Relaxed structures: amorphous Zr54Hf38Ba8 oxynitride with 50% N

A learned potential made each cell by melting and quenching, and DFT then relaxed it at 0 K.

A cell of the glass, with its volume free (Ba3Hf15N30O30Zr21), relaxed in r2SCAN+rVV10:
99
Lattice="11.0204 0 0 0 11.0204 0 0 0 11.0204" pbc="T T T"
N 7.833 9.9 0.236
N 3.187 4.503 0.441
Hf 9.207 8.363 0.439
N 5.064 7.555 0.459
N 10.611 4.397 0.778
Zr 1.115 0.618 1.09
N 3.232 0.161 1.171
Zr 6.612 6.236 1.239
O 6.787 1.946 1.391
O 10.866 7.657 1.423
O 9.178 0.637 1.509
Zr 3.327 6.205 1.594
O 2.448 8.207 1.68
Zr 1.365 3.817 1.796
Hf 9.131 2.861 1.862
Hf 3.989 9.484 1.898
O 8.059 4.738 2.05
O 8.369 7.401 2.144
Zr 7.291 0.088 2.203
O 5.933 9.617 2.245
Zr 9.943 5.758 2.262
O 0.674 10.052 2.394
N 0.1 1.833 2.452
Ba 4.571 2.783 2.459
N 1.616 5.76 2.578
N 5.147 5.66 2.697
Hf 0.887 8.105 3.222
O 10.257 4.065 3.344
Zr 10.189 0.027 3.373
O 8.431 1.881 3.588
O 3.841 9.722 3.838
N 8.242 10.107 3.797
N 2.162 3.03 3.905
O 10.437 6.87 3.898
O 5.886 0.72 3.996
Hf 8.712 8.023 4.24
Zr 6.37 5.567 4.379
Hf 0.274 2.786 4.495
Hf 5.752 9.65 4.463
N 6.495 7.744 4.636
N 10.63 9.252 4.671
O 8.363 5.918 4.755
O 2.041 7.764 4.774
O 5.67 3.554 4.865
Hf 7.147 1.989 5.108
O 10.699 0.927 5.197
Ba 2.619 5.351 5.322
Ba 3.286 0.886 5.582
O 0.087 4.11 5.997
Zr 9.47 10.402 6.125
O 5.499 5.807 6.216
O 8.439 8.545 6.222
N 7.976 3.527 6.274
Zr 9.39 5.134 6.377
Zr 0.96 8.428 6.354
N 5.238 9.584 6.515
N 7.946 0.715 6.56
Zr 6.494 7.677 6.816
O 5.483 1.78 6.91
O 2.143 10.079 6.983
Zr 5.71 3.873 7.094
N 10.691 6.831 7.104
N 2.377 7.349 7.583
N 10.569 9.671 7.643
N 7.925 6.314 7.737
Hf 6.336 11.002 7.78
Zr 8.573 2.296 7.962
Zr 3.587 8.968 8.04
Zr 9.324 7.97 8.237
N 4.178 4.438 8.427
O 7.388 9.15 8.36
O 9.609 4.305 8.553
O 5.191 7.497 8.596
O 2.557 1.331 8.68
O 7.009 3.624 8.664
Zr 1.004 6.288 8.677
Hf 0.791 10.951 8.727
N 10.32 1.439 8.812
O 1.25 4.282 8.978
N 7.354 1.074 9.265
N 5.071 10.234 9.347
Hf 8.015 5.312 9.471
Zr 2.916 3.26 9.711
N 2.355 9.75 9.655
Zr 4.473 5.965 9.787
N 10.698 7.558 9.803
Hf 10.762 3.26 10.017
Hf 3.642 0.335 10.15
Zr 6.337 8.784 10.214
O 2.457 6.848 10.31
O 4.635 2.137 10.424
Hf 9.055 0.505 10.457
Hf 6.617 2.652 10.509
N 7.934 7.174 10.453
N 6.242 4.927 10.68
N 10.911 10.361 10.66
N 8.811 2.686 10.779
Zr 1.254 8.464 10.884
N 1.405 2.329 10.982

A cell of the glass, with its volume free (Ba3Hf15N30O30Zr21), relaxed in r2SCAN+rVV10:
99
Lattice="10.9885 0 0 0 10.9885 0 0 0 10.9885" pbc="T T T"
N 0.494 3.075 0.126
O 3.073 3.808 0.065
Zr 4.94 4.882 0.195
Hf 3.125 1.694 0.442
Zr 5.633 10.528 0.416
O 10.71 6.49 0.543
O 1.792 0.072 0.598
O 10.054 0.762 0.584
O 8.187 9.831 0.704
O 6.927 1.315 0.767
O 3.127 6.13 1.15
Ba 8.164 7.411 1.398
O 8.803 3.473 1.451
N 5.874 6.118 1.493
Zr 1.213 7.448 1.618
Hf 4.512 7.739 1.66
N 4.214 0.437 1.875
Zr 10.57 2.382 1.89
O 5.357 3.456 1.941
N 5.889 9.24 2.027
Zr 2.153 4.408 2.123
Hf 9.646 10.415 2.077
N 0.074 8.994 2.21
N 2.295 2.383 2.288
Hf 7.238 2.582 2.355
Zr 1.911 10.402 2.544
N 2.854 8.493 2.724
O 8.769 1.344 2.926
O 0.215 3.976 3.019
N 0.193 0.545 3.248
O 1.299 6.201 3.257
Zr 5.519 5.115 3.392
Zr 5.108 10.399 3.476
Zr 3.761 2.115 3.668
N 3.569 4.523 3.732
O 8.637 9.757 3.724
O 6.048 1.313 3.821
N 4.86 7.107 3.86
N 7.19 3.924 4.128
N 3.035 0.014 4.367
Hf 2.843 6.993 4.379
Ba 10.211 7.841 4.647
Zr 9.009 0.46 4.762
Hf 0.351 4.018 4.97
Zr 1.106 0.991 5.144
N 2.009 2.788 5.146
O 1.698 8.439 5.425
N 10.28 2.252 5.489
O 5.422 9.626 5.503
O 9.93 5.307 5.562
Zr 6.398 2.498 5.703
Hf 7.975 5.159 5.748
N 7.803 7.174 5.662
N 4.429 2.255 5.838
O 1.817 5.476 5.777
Zr 5.718 7.434 5.752
O 10.467 10.546 5.866
Hf 3.513 4.098 6.022
N 5.615 5.014 6.116
Zr 3.29 9.707 6.217
N 7.678 0.868 6.307
N 3.765 7.395 6.582
O 1.871 0.087 6.871
O 7.977 3.514 7.01
Zr 9.321 2.164 7.301
Zr 1.615 6.845 7.313
Hf 0.357 9.682 7.446
Hf 6.527 10.293 7.358
N 10.658 7.728 7.472
O 8.527 9.711 7.721
O 4.486 10.653 7.717
Hf 8.353 7.647 7.772
N 6.268 8.264 7.797
O 5.925 2.527 7.998
N 3.318 3.76 8.043
O 7.741 5.696 8.023
Zr 3.863 1.686 8.165
Hf 5.979 4.682 8.19
N 2.257 8.769 8.206
O 10.987 2.911 8.414
Zr 4.491 7.821 8.73
N 1.067 5.814 9.023
O 8.854 1.444 9.245
N 2.217 1.336 9.425
Hf 1.73 3.916 9.36
N 4.882 5.952 9.383
N 10.947 10.188 9.36
O 6.786 10.764 9.395
Hf 6.727 1.895 9.842
Zr 0.011 7.579 9.756
N 8.934 7.928 9.788
Zr 8.83 10.083 9.794
Zr 0.157 1.367 9.948
Hf 2.443 9.946 9.918
N 4.766 1.37 10.153
O 6.588 3.929 10.161
Ba 9.314 4.6 10.198
N 4.277 9.059 10.557
O 1.557 8.396 10.831

A cell of the glass, with its volume free (Ba3Hf15N30O30Zr21), relaxed in r2SCAN+rVV10:
99
Lattice="11.1641 0 0 0 11.1641 0 0 0 11.1641" pbc="T T T"
N 6.801 2.509 0.096
Hf 1.568 7.13 0.46
O 8.714 10.465 0.517
Hf 4.695 2.365 0.558
O 4.253 9.289 0.591
Hf 10.767 4.48 0.671
Hf 4.826 5.578 0.697
Ba 6.927 8.633 0.736
Hf 2.533 10.58 0.749
O 3.008 1.335 0.772
N 9.572 7.771 0.93
Hf 10.458 9.746 0.895
Zr 7.79 4.081 0.981
O 0.57 0.288 1.209
O 1.279 3.346 1.36
N 1.446 8.839 1.423
N 6.627 5.792 1.525
O 9.691 3.067 1.643
N 3.232 6.537 1.554
N 4.177 3.965 1.903
N 0.636 5.899 1.899
Ba 7.878 0.886 2.129
O 5.165 1.494 2.444
Hf 0.632 1.79 2.646
Hf 2.267 4.713 2.622
O 9.3 5.361 2.593
Zr 3.478 8.32 2.72
O 3.316 10.362 2.729
Zr 10.307 7.155 2.769
O 5.497 8.13 2.884
O 10.144 9.359 2.92
N 7.427 3.524 3.04
Zr 7.464 5.866 3.469
O 10.108 1.439 3.604
Hf 5.391 3.48 3.564
Hf 9.338 3.347 3.92
O 0.548 3.635 3.875
Zr 4.011 0.606 3.975
N 8.3 7.722 4.107
N 2.049 1.4 4.201
N 7.574 10.48 4.247
Zr 6.478 8.754 4.477
N 3.183 4.456 4.577
N 6.039 5.076 4.747
O 11.025 7.165 4.746
N 3.156 7.795 4.737
Hf 9.36 9.592 4.781
O 5.316 2.009 4.941
O 0.256 10.023 5.106
O 8.865 5.022 5.161
N 5.012 10.423 5.259
Zr 1.895 3.038 5.484
N 8.202 2.393 5.567
Zr 4.346 5.908 5.647
Zr 1.31 8.365 5.58
Zr 6.808 0.706 5.675
N 5.796 7.642 6.19
O 0.05 2.234 6.345
Zr 1.164 0.305 6.354
Zr 9.764 6.526 6.394
Hf 4.221 8.998 6.445
Zr 7.303 4.285 6.486
O 8.668 11.034 6.502
O 9.193 8.569 6.69
N 2.318 9.775 6.896
N 2.758 1.554 7.024
Zr 9.451 1.628 7.148
O 3.144 6.434 7.319
O 0.492 7.718 7.325
N 5.517 5.018 7.372
O 5.967 0.98 7.545
N 10.794 5.169 7.527
N 8.163 5.888 7.681
N 11.02 11.049 7.917
Zr 6.572 7.16 8.092
Hf 4.048 0.359 8.204
N 8.14 3.044 8.192
N 4.946 9.519 8.293
Zr 1.271 6.062 8.411
Zr 9.243 9.899 8.392
O 2.319 4.399 8.734
Hf 4.181 5.226 8.802
Zr 1.192 9.435 8.783
Hf 9.441 4.424 8.931
O 8.361 0.448 9.013
Zr 6.899 1.753 9.297
O 7.962 8.285 9.287
N 2.226 7.659 9.639
Ba 1.618 2.127 9.744
O 4.769 1.435 9.769
N 5.212 6.766 9.83
N 2.655 10.542 9.775
Zr 4.034 8.605 9.868
N 10.609 9.074 9.889
O 10.727 3.378 10.066
Zr 9.547 7.233 10.248
O 0.227 6.058 10.301
O 4.452 4.088 10.47
N 8.922 5.21 10.77

A cell of the glass, with its volume free (Ba3Hf15N30O30Zr21), relaxed in r2SCAN+rVV10:
99
Lattice="11.0857 0 0 0 11.0857 0 0 0 11.0857" pbc="T T T"
N 10.475 1.637 0.149
Zr 8.328 9.205 0.147
O 6.328 9.728 0.089
Zr 8.423 1.434 0.169
O 0.967 3.543 0.238
Hf 5.142 0.329 0.403
N 1.149 7.179 0.416
O 1.926 9.945 0.392
N 3.487 1.687 0.494
Hf 3.23 7.033 0.453
Zr 0.054 10.814 0.808
Hf 2.831 3.506 1.117
Zr 6.219 3.534 1.171
N 8.615 7.482 1.368
O 8.936 10.846 1.395
N 10.454 5.173 1.501
N 8.343 2.964 1.717
Zr 10.76 2.948 1.813
N 6.765 5.499 1.876
Zr 10.912 7.313 1.933
O 4.76 10.323 2.091
N 4.5 4.092 2.249
N 0.675 0.847 2.443
O 4.04 7.239 2.352
O 10.887 9.354 2.353
Hf 8.696 5.395 2.533
O 5.931 1.864 2.67
N 1.656 3.547 2.906
Hf 5.13 5.862 3.251
O 1.056 6.791 3.443
Ba 7.62 8.661 3.604
Hf 5.407 0.06 3.692
Hf 7.77 2.315 3.717
Ba 2.649 9.016 3.712
Hf 10.453 10.949 3.752
N 9.761 1.791 4.033
Zr 1.768 1.716 4.06
Zr 4.532 3.037 4.137
O 8.713 4.134 4.052
O 7.419 0.274 4.17
N 3.712 1.035 4.29
N 9.079 6.613 4.298
Hf 1.698 5.057 4.413
N 3.708 5.086 4.662
O 5.305 9.455 4.796
N 6.322 3.61 4.869
O 10.487 9.256 4.993
N 6.183 6.453 5.151
N 0.679 0.395 5.263
N 1.105 3.328 5.58
Hf 7.868 5.122 5.59
Zr 10.25 7.355 5.717
Hf 10.433 2.242 5.89
O 0.952 6.419 6.051
O 3.86 2.999 6.227
O 3.41 8.078 6.198
Hf 5.392 8.038 6.319
O 9.161 3.642 6.431
Zr 4.924 4.76 6.547
Zr 11.051 10.287 6.887
Ba 4.239 0.415 7.053
O 9.129 6.228 7.139
N 9.405 9.018 7.316
N 9.934 0.858 7.451
Zr 2.059 3.473 7.476
O 6.995 4.44 7.503
Hf 2.249 7.131 7.549
O 6.738 1.189 7.681
N 3.084 5.283 7.726
N 6.136 9.438 7.685
O 1.397 9.16 7.781
O 5.291 6.673 7.88
Zr 7.939 10.59 7.913
Hf 9.246 4.399 8.342
N 1.922 1.674 8.464
O 4.732 3.529 8.558
N 0.12 3.846 8.567
Hf 9.458 7.546 8.832
Zr 6.556 2.764 8.889
O 0.487 6.949 8.874
Zr 10.899 1.771 9.132
O 8.666 2.733 9.389
Zr 4.483 5.427 9.419
N 3.188 7.789 9.533
Zr 5.384 8.758 9.522
N 7.632 7.962 9.695
O 0.547 10.89 9.712
N 4.253 10.668 9.755
O 8.411 10.915 9.799
Zr 1.234 8.766 9.87
N 9.303 5.707 9.959
Zr 2.557 0.588 10.14
O 6.341 4.538 10.371
O 10.236 8.823 10.409
Zr 0.332 5.334 10.558
N 6.409 1.853 10.838
O 5.325 6.956 10.759
N 3.074 5.144 10.909
Zr 7.412 6.305 10.957

A cell of the glass, with its volume free (Ba3Hf15N30O30Zr21), relaxed in r2SCAN+rVV10:
99
Lattice="11.0964 0 0 0 11.0964 0 0 0 11.0964" pbc="T T T"
N 9.264 0.889 0.011
O 2.231 9.209 0.149
O 10.16 9.382 0.178
O 6.703 0.083 0.343
Zr 4.014 3.126 0.537
Hf 0.721 5.315 0.55
N 10.313 6.897 0.728
Zr 9.583 2.85 0.759
O 7.015 8.568 0.914
Zr 8.446 10.216 1.013
O 3.449 1.235 1.345
O 4.526 7.16 1.326
O 1.925 6.902 1.471
Hf 0.667 8.643 1.53
O 1.062 10.934 1.461
N 2.298 4.179 1.553
O 7.215 6.194 1.732
N 4.992 4.057 2.133
O 10.659 4.328 2.064
O 8.024 3.304 2.436
Hf 3.531 5.673 2.414
Zr 9.015 7.126 2.515
O 10.472 1.985 2.647
Zr 5.886 8.13 2.729
O 8.595 0.046 2.801
N 10.07 8.97 2.798
O 4.855 9.796 2.833
Ba 6.24 1.238 2.908
Zr 1.168 3.046 2.959
Hf 6.619 4.739 3.026
Zr 3.024 10.913 2.992
Zr 10.969 0.007 3.194
N 1.682 9.278 3.382
O 5.364 6.292 3.724
N 7.612 8.149 3.745
N 1.617 1.195 3.876
Zr 9.517 3.67 3.885
O 8.824 5.561 3.892
N 2.856 6.035 4.296
N 4.169 0.752 4.476
Zr 8.519 9.8 4.535
N 0.33 3.768 4.702
Hf 2.229 7.889 4.842
O 6.304 4.063 5.004
O 10.323 11.032 5.087
O 3.228 3.693 5.35
O 8.651 2.595 5.423
Hf 2.768 1.799 5.537
N 7.005 10.894 5.464
Zr 4.66 5.401 5.625
Hf 1.575 5.009 5.845
N 3.684 8.885 5.886
Zr 4.963 10.544 5.915
N 0.866 7.021 6.143
Ba 8.398 6.52 6.318
O 8.799 8.965 6.373
Hf 10.201 1.62 6.455
O 5.859 6.735 6.588
Hf 6.89 2.96 6.666
O 1.124 1.58 6.835
O 3.721 0.728 7.08
N 3.381 6.035 7.133
Ba 1.315 10.094 7.18
Zr 7.785 10.294 7.458
Zr 4.496 7.884 7.614
N 9.532 0.279 7.828
N 5.056 3.518 7.755
N 7.701 4.32 7.78
N 1.391 4.42 7.796
N 5.709 9.726 7.835
N 10.14 2.947 7.94
O 6.793 1.318 8.118
Zr 1.014 6.861 8.246
Zr 3.25 4.675 8.716
O 10.127 6.241 8.704
O 2.606 8.222 8.67
Hf 4.492 1.687 8.758
Hf 0.862 2.624 8.873
O 10.935 8.634 8.92
Hf 9.392 4.349 9.071
Hf 6.345 4.176 9.406
N 0.988 0.548 9.516
N 8.101 9.563 9.573
Zr 10.248 10.73 9.621
N 2.932 2.672 9.692
N 5.052 7.928 9.828
O 7.721 6.244 9.921
Zr 5.923 9.729 9.912
O 4.193 11.001 9.907
N 1.943 5.966 9.993
Zr 9.407 7.709 10.036
Hf 7.466 1.444 10.087
N 5.638 2.414 10.383
N 4.82 5.181 10.371
N 8.116 3.395 10.474
N 10.96 3.702 10.502
Zr 3.128 7.508 10.662
Zr 2.391 0.15 10.889
Hf 6.139 6.655 11.063

A cell of the glass, with its volume free (Ba3Hf14N30O30Zr22), relaxed in r2SCAN+rVV10:
99
Lattice="11.1256 0 0 0 11.1256 0 0 0 11.1256" pbc="T T T"
N 2.922 6.453 0.122
O 4.734 10.827 0.059
Hf 9.546 9.029 0.221
Zr 5.026 1.991 0.364
Zr 4.821 5.073 0.355
N 0.389 10.076 0.399
O 8.301 5.505 0.529
Hf 6.669 10.347 0.486
Zr 10.385 5.775 0.624
Zr 2.375 11.048 0.584
O 9.229 2.462 0.686
N 0.77 4.288 0.729
O 0.844 1.545 0.881
N 6.389 3.555 1.013
Zr 4.099 8.265 1.085
O 8.728 10.791 1.176
N 3.458 1.442 1.838
Zr 2.189 5.763 1.773
N 6.346 0.83 1.892
O 9.095 7.982 1.886
O 0.369 6.699 2.013
N 5.894 9.139 1.988
Zr 10.995 2.97 2.133
N 3.847 4.461 2.192
Hf 7.561 4.57 2.266
O 3.088 9.873 2.282
O 6.53 6.322 2.422
O 9.618 4.461 2.584
N 3.565 7.129 2.794
Hf 4.664 0.087 2.889
Zr 8.089 0.639 3.045
Zr 7.521 8.122 3.049
Ba 0.383 8.949 3.081
O 10.005 1.407 3.338
Hf 3.174 2.873 3.346
Hf 4.983 5.603 3.73
N 1.142 2.938 3.813
N 6.753 4.345 4.134
N 7.986 9.983 4.051
Zr 3.745 8.363 4.421
N 4.355 1.549 4.465
O 8.874 7.389 4.571
O 7.162 1.361 4.742
O 4.81 10.122 4.725
O 4.066 4.181 4.857
Zr 0.187 1.377 4.971
Ba 9.23 4.842 5.192
N 5.058 7.031 5.234
N 1.909 8.171 5.223
Zr 5.861 2.945 5.291
O 1.851 0.29 5.44
O 10.718 10.394 5.511
Zr 6.623 10.57 5.667
Hf 9.136 8.98 5.769
Zr 3.577 0.974 6.332
Ba 2.237 5.393 6.515
N 7.193 8.803 6.526
Zr 1.337 9.549 6.553
N 10.609 2.187 6.66
O 5.452 0.471 7.12
N 8.317 11.038 7.111
N 6.577 3.208 7.182
O 10.632 5.26 7.223
Hf 5.91 7.174 7.169
O 3.729 2.716 7.284
O 3.143 10.384 7.429
N 10.181 8.446 7.457
Hf 10.13 0.455 7.934
Hf 7.076 1.42 8.127
N 4.472 5.766 8.055
O 1.828 7.753 8.253
O 0.731 10.527 8.308
Zr 10.624 3.48 8.353
Hf 9.841 6.694 8.421
N 7.791 6.963 8.355
N 5.027 8.511 8.398
Hf 5.029 3.808 8.525
Zr 7.881 9.364 8.569
O 1.386 3.988 8.819
O 8.869 2.121 8.939
Hf 4.375 10.302 9.072
Zr 3.59 7.219 9.3
O 6.491 10.714 9.346
O 0.13 1.784 9.5
O 9.513 4.688 9.64
Zr 0.856 9.002 9.621
N 9.54 10.453 9.651
N 6.262 2.169 9.818
O 6.434 4.826 9.826
O 2.916 1.088 10.127
Zr 7.203 6.747 10.343
N 10.517 7.399 10.32
Zr 1.891 2.928 10.424
N 3.903 3.601 10.408
N 2.921 9.227 10.373
Hf 7.847 3.436 10.463
N 7.678 8.731 10.637
N 5.288 7.081 10.897
Zr 10.238 0.778 11.02
